Relaxed surfaces of Fe6GaSb3 (R3m)

Miller indices refer to the conventional cell with roughly a = 5.3 Å, c = 19.9 Å. A slab's termination, or an adsorbate's site, needn't be the most stable one. Unless it was free, the lattice is the bulk crystal's, which may come from another functional.

A (10-11) slab (18 Fe, 3 Ga and 9 Sb atoms, net moment 46.6 μB), relaxed in r2SCAN with the first 10 atoms held:
30
Lattice="5.3167 0 0 -2.6584 6.7473 0 0 0 26.7577" pbc="T T F"
Sb 2.658 4.716 11.624
Fe 0 4.538 11.713
Sb 2.658 0.412 12.629
Fe 1.29 2.707 12.905
Fe 4.027 2.707 12.905
Fe -1.289 5.046 13.887
Fe 1.289 5.046 13.887
Sb 0 0.688 14.141
Fe 0 3.215 15.08
Ga 2.658 3.183 15.134
Sb 0 3.331 6.973
Fe 2.658 3.427 7.422
Sb 2.658 6.064 7.844
Fe 1.284 1.665 8.603
Fe 4.033 1.665 8.603
Fe -1.34 3.982 9.402
Fe 1.34 3.982 9.402
Sb 0 6.321 9.477
Ga 0 2.105 10.744
Fe 2.658 2.116 10.654
Sb 0 5.815 16.124
Fe 2.658 5.663 16.279
Fe -1.394 3.742 17.247
Fe 1.394 3.742 17.247
Sb 0 1.551 17.255
Fe -1.357 6.314 18.382
Fe 1.357 6.314 18.382
Sb 2.658 1.867 19.005
Fe 2.658 4.469 19.197
Ga 0 4.473 19.332

A (0001) slab (12 Fe, 2 Ga and 6 Sb atoms, net moment 30.9 μB), relaxed in r2SCAN with the first 6 atoms held:
20
Lattice="5.3167 0 0 -2.6584 4.6044 0 0 0 25.3454" pbc="T T F"
Fe 0 1.488 11.442
Fe -1.37 3.86 11.442
Fe 1.37 3.86 11.442
Sb 2.658 1.535 11.635
Sb 0 3.07 13.71
Sb 0 0 13.785
Sb 0 0 7.101
Sb 2.658 1.535 7.135
Fe 1.313 0.758 9.345
Fe 4.004 0.758 9.345
Ga 0 3.07 9.325
Fe 2.658 3.089 9.345
Ga 2.658 1.535 15.86
Fe 0 1.548 15.979
Fe -1.318 3.831 15.979
Fe 1.318 3.831 15.979
Fe -1.3 2.319 17.918
Fe 1.3 2.319 17.918
Fe 0 4.571 17.918
Sb 0 0 18.531

A (01-12) slab (18 Fe, 3 Ga and 9 Sb atoms, net moment 47.3 μB), relaxed in r2SCAN with the first 10 atoms held:
30
Lattice="5.3167 0 0 0 7.2521 0 0 0 25.0068" pbc="T T F"
Ga 2.658 0.038 11.335
Fe 0 0.097 11.312
Fe 1.289 2.273 11.506
Fe 4.028 2.273 11.506
Sb 0 4.712 11.824
Sb 2.658 3.994 13.183
Fe 1.369 6.345 13.46
Fe 3.948 6.345 13.46
Fe 2.658 1.269 13.656
Sb 0 1.464 13.695
Ga 0 2.128 7.233
Sb 2.658 6.769 7.249
Fe 2.658 2.091 7.363
Fe 1.4 4.236 7.422
Fe 3.917 4.236 7.422
Sb 0 6.055 8.794
Fe 1.327 1.039 9.315
Fe 3.989 1.039 9.315
Fe 0 3.331 9.509
Sb 2.658 3.519 9.633
Ga 0 5.383 15.328
Fe 2.658 5.4 15.429
Fe 1.386 0.323 15.768
Fe 3.93 0.323 15.768
Sb 2.658 2.683 16.149
Fe 1.204 4.536 17.316
Fe 4.113 4.536 17.316
Sb 0 2.06 17.653
Fe 0 6.667 17.669
Sb 2.658 6.584 18.159

A (0001) slab (24 Fe, 4 Ga and 12 Sb atoms, net moment 61.1 μB), relaxed in r2SCAN with the first 20 atoms held:
40
Lattice="5.3167 0 0 0 9.2089 0 0 0 27.4208" pbc="T T F"
Fe 0 1.488 11.442
Fe 1.37 3.86 11.442
Fe 3.947 3.86 11.442
Fe 2.658 6.092 11.442
Fe 1.289 8.465 11.442
Fe 4.028 8.465 11.442
Sb 2.658 1.535 11.635
Sb 0 6.139 11.635
Sb 0 3.07 13.71
Sb 2.658 7.674 13.71
Sb 0 0 13.785
Sb 2.658 4.604 13.785
Ga 2.658 1.535 15.914
Ga 0 6.139 15.914
Fe 0 1.581 15.958
Fe 1.29 3.814 15.958
Fe 4.027 3.814 15.958
Fe 2.658 6.185 15.958
Fe 1.369 8.419 15.958
Fe 3.948 8.419 15.958
Sb 0 9.124 7.08
Sb 2.658 1.639 7.256
Sb 0 5.868 7.272
Ga 0 3.081 9.269
Fe 0 7.64 9.284
Ga 2.658 7.632 9.264
Fe 1.307 0.641 9.36
Fe 4.01 0.641 9.36
Fe 2.658 3.136 9.414
Fe 1.411 5.37 9.389
Fe 3.905 5.37 9.389
Fe 0 4.515 17.926
Fe 1.373 6.926 17.928
Fe 3.944 6.926 17.928
Fe 1.271 2.296 18.034
Fe 4.046 2.296 18.034
Fe 2.658 9.122 17.976
Sb 2.658 4.613 18.479
Sb 0 9.158 18.459
Sb 2.658 1.463 20.114

A (02-21) slab (30 Fe, 5 Ga and 15 Sb atoms, net moment 78.8 μB), relaxed in r2SCAN with the first 20 atoms held:
50
Lattice="5.3167 0 0 -2.6584 13.2301 0 0 0 24.9424" pbc="T T F"
Ga 2.658 1.644 10.436
Fe 0 1.692 10.395
Fe -1.369 8.3 10.464
Fe 1.369 8.3 10.464
Sb 2.658 5.981 10.942
Sb 2.658 12.582 11.713
Sb 0 3.742 12.226
Fe -1.37 10.168 12.18
Fe 1.37 10.168 12.18
Fe 2.658 3.544 12.25
Ga 0 7.992 12.723
Fe 2.658 8.04 12.682
Fe 1.369 1.417 12.75
Fe 3.948 1.417 12.75
Sb 0 12.329 13.229
Sb 2.658 5.7 14
Fe 1.37 3.285 14.467
Fe 3.947 3.285 14.467
Fe 0 9.892 14.537
Sb 2.658 10.09 14.513
Sb 0 13.131 6.811
Sb 2.658 4.056 7.366
Fe -1.272 10.731 7.71
Fe 1.272 10.731 7.71
Fe 0 3.948 7.815
Ga 2.658 8.672 8.186
Fe 1.386 1.922 8.303
Fe 3.93 1.922 8.303
Fe 0 8.684 8.262
Sb 2.658 12.902 8.319
Sb 0 6.25 9.122
Fe 1.326 3.843 9.879
Fe 3.99 3.843 9.879
Fe 2.658 10.586 9.943
Sb 0 10.738 10.015
Ga 0 1.084 14.839
Fe 2.658 1.15 14.925
Fe -1.284 7.759 14.876
Fe 1.284 7.759 14.876
Sb 0 5.488 15.745
Sb 0 12.102 16.526
Fe 0 3.036 16.615
Fe -1.303 9.839 16.79
Fe 1.303 9.839 16.79
Fe 0 7.834 16.94
Fe 1.2 0.965 17.01
Fe 4.117 0.965 17.01
Sb 2.658 3.183 17.062
Ga 2.658 7.783 17.077
Sb 2.658 11.914 18.068

A (01-11) slab (42 Fe, 7 Ga and 21 Sb atoms, net moment 111.1 μB), relaxed in r2SCAN with the first 28 atoms held:
70
Lattice="5.3167 0 0 -2.6584 20.2419 0 0 0 24.725" pbc="T T F"
Fe -1.37 16.456 10.321
Fe 1.37 16.456 10.321
Ga 0 14.234 10.613
Fe 2.658 14.286 10.579
Fe 2.658 2.771 11.136
Sb 0 2.97 11.135
Fe 1.369 0.601 11.393
Fe 3.948 0.601 11.393
Sb 2.658 11.811 11.624
Sb 0 18.486 11.607
Fe 1.37 9.36 11.815
Fe 3.947 9.36 11.815
Ga 0 7.137 12.108
Fe 2.658 7.19 12.073
Fe 0 15.917 12.631
Sb 2.658 16.116 12.629
Fe -1.29 13.747 12.887
Fe 1.29 13.747 12.887
Sb 2.658 4.715 13.118
Sb 0 11.389 13.101
Fe 1.37 2.264 13.31
Fe 3.947 2.264 13.31
Ga 0 0.041 13.603
Fe 2.658 0.093 13.568
Fe 0 8.82 14.125
Sb 2.658 9.019 14.124
Fe 1.29 6.651 14.382
Fe 4.027 6.651 14.382
Sb 0 12.882 6.811
Fe -1.264 10.395 7.438
Fe 1.264 10.395 7.438
Ga 2.658 8.301 7.694
Fe 0 8.27 7.789
Sb 0 16.958 7.858
Sb 0 5.732 8.229
Sb 2.658 12.482 8.282
Fe 2.658 16.785 8.274
Fe -1.269 14.72 8.518
Fe 1.269 14.72 8.518
Fe 1.278 3.277 8.861
Fe 4.039 3.277 8.861
Ga 2.658 1.152 9.111
Fe 0 1.182 9.184
Fe 2.658 10.004 9.647
Sb 0 10.146 9.727
Sb 2.658 18.932 9.836
Sb 2.658 5.343 9.894
Fe 1.329 7.665 9.916
Fe 3.987 7.665 9.916
Sb 0 17.818 14.79
Sb 0 4.272 14.858
Ga 2.658 13.202 14.927
Fe -1.275 15.435 14.893
Fe 1.275 15.435 14.893
Fe 0 13.237 15.016
Fe 0 1.744 15.458
Fe -1.438 19.848 15.676
Fe 1.438 19.848 15.676
Sb 2.658 1.836 15.888
Fe 1.317 8.439 16.333
Fe 4 8.439 16.333
Sb 0 10.742 16.349
Fe 0 6.389 16.426
Sb 2.658 17.496 16.407
Ga 2.658 6.358 16.577
Fe 2.658 14.933 16.943
Fe -1.466 12.785 17.058
Fe 1.466 12.785 17.058
Sb 0 14.956 17.438
Sb 2.658 10.39 17.85

A (1 0 -1 10) slab (36 Fe, 6 Ga and 18 Sb atoms, net moment 93.8 μB), relaxed in r2SCAN with the first 28 atoms held:
60
Lattice="5.3167 0 0 0 16.6953 0 0 0 28.0766" pbc="T T F"
Fe 1.37 0.726 11.839
Fe 3.947 0.726 11.839
Sb 2.658 6.578 11.876
Fe 0 13.064 12.209
Ga 2.658 13.089 12.266
Sb 2.658 2.94 12.576
Fe 0 2.907 12.772
Sb 2.658 9.43 13.015
Fe 1.369 15.244 13.142
Fe 3.948 15.244 13.142
Fe 1.289 4.958 13.651
Fe 4.028 4.958 13.651
Sb 0 10.811 13.688
Fe 2.658 0.602 14.021
Ga 0 0.627 14.078
Sb 0 7.172 14.388
Fe 2.658 7.139 14.584
Sb 0 13.663 14.828
Fe 1.29 2.781 14.954
Fe 4.027 2.781 14.954
Fe 1.37 9.191 15.463
Fe 3.947 9.191 15.463
Sb 2.658 15.044 15.5
Fe 0 4.835 15.833
Ga 2.658 4.86 15.89
Sb 2.658 11.405 16.2
Fe 0 11.372 16.396
Sb 2.658 1.2 16.64
Sb 0 7.463 7.269
Fe 2.658 7.521 7.824
Fe 1.32 9.455 8.557
Fe 3.997 9.455 8.557
Sb 2.658 11.758 8.597
Fe 0 11.486 9.272
Fe 1.234 7.015 9.697
Fe 4.083 7.015 9.697
Fe 1.323 13.437 10.17
Fe 3.994 13.437 10.17
Sb 0 15.705 10.388
Fe 2.658 8.917 10.492
Ga 0 8.983 10.701
Sb 0 4.983 11.033
Fe 2.658 15.429 11.018
Fe 1.352 11.061 11.25
Fe 3.965 11.061 11.25
Fe 1.349 6.857 16.77
Fe 3.968 6.857 16.77
Fe 1.268 13.435 17.145
Fe 4.049 13.435 17.145
Sb 0 2.51 17.311
Fe 2.658 8.862 17.613
Ga 0 8.855 17.653
Sb 0 5.286 18.501
Fe 1.286 10.851 18.51
Fe 4.031 10.851 18.51
Sb 2.658 6.657 19.146
Fe 0 12.838 19.076
Ga 2.658 12.963 19.177
Sb 2.658 9.473 20.347
Sb 0 10.958 20.905

A (11-23) slab (30 Fe, 5 Ga and 15 Sb atoms, net moment 78.2 μB), relaxed in r2SCAN with the first 18 atoms held:
50
Lattice="7.2521 0 0 1.9489 9.0003 0 0 0 27.4608" pbc="T T F"
Fe 4.222 7.699 11.586
Fe 3.218 3.205 11.661
Fe 1.042 4.439 12.085
Ga 1.987 8.992 12.069
Fe 2.273 1.126 12.855
Sb 3.413 5.542 12.928
Fe 7.349 2.358 13.28
Fe 8.294 6.865 13.354
Sb 4.712 2.12 13.734
Sb 5.943 8.135 13.706
Fe 2.273 3.41 14.05
Fe 3.218 7.916 14.125
Fe 6.345 0.15 14.549
Ga 7.29 4.703 14.533
Fe 2.273 5.837 15.32
Sb 1.464 1.253 15.392
Fe 7.349 7.069 15.744
Fe 6.345 2.575 15.818
Ga 4.086 8.686 7.461
Fe 4.252 0.792 8.055
Sb 6.771 1.824 8.424
Sb 8.026 7.691 8.445
Fe 2.1 1.975 8.595
Fe 3.176 6.604 8.758
Fe 4.241 3.051 9.201
Fe 5.368 7.524 9.223
Ga 2.103 4.371 9.638
Fe 2.891 8.863 9.773
Fe 4.352 5.402 10.414
Sb 3.488 0.818 10.549
Fe 1.02 2.172 10.888
Fe 1.994 6.76 10.874
Sb 5.994 3.418 11.114
Sb 6.705 6.398 11.186
Sb 3.95 3.845 16.271
Sb 4.651 6.816 16.284
Fe 1.294 3.63 16.591
Fe 2.311 8.085 16.555
Ga 5.372 0.434 16.831
Fe 6.389 4.877 16.924
Fe 0.385 1.513 17.777
Fe 5.384 2.64 18.102
Sb 1.35 5.99 18.085
Fe 6.372 7.418 18.088
Fe 7.504 3.686 18.835
Fe 8.613 8.532 18.884
Sb 2.703 2.613 18.972
Sb 3.962 8.606 18.974
Fe 4.485 0.601 19.152
Sb 6.48 1.752 20.376
